Relaxed crystal structures

Cs2CuVTe4 (C2/c), no spin, relaxed in r2SCAN+rVV10:
{"group": "C2/c", "cell": {"a": 15.707, "b": 5.9, "c": 13.808, "beta": 115.64}, "sites": [["V", "4e", 0, -0.0133, 0.25], ["Cu", "4e", 0, 0.4892, 0.25], ["Cs", "8f", 0.3108, 0.2584, 0.8916], ["Te", "8f", 0.9485, 0.7468, 0.3652], ["Te", "8f", 0.1362, 0.2278, 0.3706]]}

Tl2CuVTe4 (Fddd), relaxed in r2SCAN+rVV10:
{"group": "Fddd", "origin": 2, "cell": {"a": 5.887, "b": 14.053, "c": 24.438}, "sites": [["Cu", "8a", 0.125, 0.125, 0.125], ["V", "8b", 0.125, 0.125, 0.625], ["Tl", "16g", 0.125, 0.125, 0.4435], ["Te", "32h", 0.8613, 0.2294, 0.1849]]}

Tl2CuTaTe4 (C2/c), relaxed in r2SCAN+rVV10:
{"group": "C2/c", "cell": {"a": 14.112, "b": 5.877, "c": 13.128, "beta": 107.65}, "sites": [["Ta", "4e", 0, 0.986, 0.25], ["Cu", "4e", 0, 0.4861, 0.25], ["Tl", "8f", 0.3191, 0.2746, 0.8989], ["Te", "8f", 0.9571, 0.7373, 0.3945], ["Te", "8f", 0.1545, 0.2379, 0.3464]]}

CsTlCuVTe4 (Cc), relaxed in r2SCAN+rVV10:
{"group": "Cc", "cell": {"a": 15.128, "b": 5.849, "c": 13.123, "beta": 112.29}, "sites": [["V", "4a", 0, 0.9854, 0.25], ["Cu", "4a", -0.0021, 0.4871, 0.2469], ["Cs", "4a", 0.3033, 0.2607, 0.9034], ["Tl", "4a", 0.669, 0.264, 0.6239], ["Te", "4a", 0.9611, 0.7453, 0.3843], ["Te", "4a", 0.138, 0.2326, 0.362], ["Te", "4a", 0.0519, 0.7498, 0.1215], ["Te", "4a", 0.8576, 0.2222, 0.1388]]}

RbKCuVTe4 (P2/c), relaxed in r2SCAN+rVV10:
{"group": "P2/c", "cell": {"a": 5.947, "b": 12.73, "c": 7.685, "beta": 112.46}, "sites": [["V", "2e", 0, 0.2457, 0.25], ["Cu", "2f", 0.5, 0.2505, 0.25], ["K", "2f", 0.5, 0.8829, 0.25], ["Rb", "2e", 0, 0.6127, 0.25], ["Te", "4g", 0.1465, 0.1307, 0.0497], ["Te", "4g", 0.3396, 0.3624, 0.4546]]}

CsCuWTe4 (I-4), relaxed in r2SCAN:
{"group": "I-4", "cell": {"a": 9.302, "c": 5.805}, "sites": [["W", "2a", 0, 0, 0], ["Cu", "2b", 0, 0, 0.5], ["Cs", "2c", 0, 0.5, 0.25], ["Te", "8g", 0.2007, 0.1069, 0.2439]]}

CsCuWTe4 (I-4), relaxed in r2SCAN+rVV10:
{"group": "I-4", "cell": {"a": 9.121, "c": 5.757}, "sites": [["W", "2a", 0, 0, 0], ["Cu", "2b", 0, 0, 0.5], ["Cs", "2c", 0, 0.5, 0.25], ["Te", "8g", 0.2055, 0.1087, 0.2444]]}

Cs3Cu2VWTe8 (P-1), no spin, relaxed in r2SCAN+rVV10:
{"group": "P-1", "cell": {"a": 7.23, "b": 11.604, "c": 14.047, "alpha": 90.16, "beta": 102.12, "gamma": 66.39}, "sites": [["V", "2i", 0.1297, 0.7174, 0.2333], ["W", "2i", 0.1288, 0.2175, 0.2323], ["Cu", "2i", 0.1313, 0.9665, 0.2345], ["Cu", "2i", 0.129, 0.4664, 0.2337], ["Cs", "1d", 0.5, 0, 0], ["Cs", "1e", 0.5, 0.5, 0], ["Cs", "2i", 0.7506, 0.6825, 0.4353], ["Cs", "2i", 0.7521, 0.1858, 0.4397], ["Te", "2i", 0.3995, 0.7694, 0.1807], ["Te", "2i", 0.8524, 0.9073, 0.2806], ["Te", "2i", 0.3047, 0.5523, 0.3791], ["Te", "2i", 0.9606, 0.6395, 0.0911], ["Te", "2i", 0.4034, 0.2706, 0.1805], ["Te", "2i", 0.842, 0.4107, 0.2761], ["Te", "2i", 0.3071, 0.0523, 0.3807], ["Te", "2i", 0.9609, 0.1355, 0.088]]}

CsCu2VTe4 (Ama2), relaxed in r2SCAN:
{"group": "Ama2", "cell": {"a": 8.237, "b": 21.05, "c": 5.95}, "sites": [["V", "4b", 0.25, 0.0994, 0], ["Cu", "4b", 0.25, 0.1004, 0.5007], ["Cu", "4a", 0, 0, -0.0074], ["Cs", "4b", 0.25, 0.3133, 0.7418], ["Te", "4b", 0.25, 0.0007, 0.2519], ["Te", "4b", 0.25, 0.1974, 0.2394], ["Te", "8c", 0.999, 0.1019, 0.7564]]}
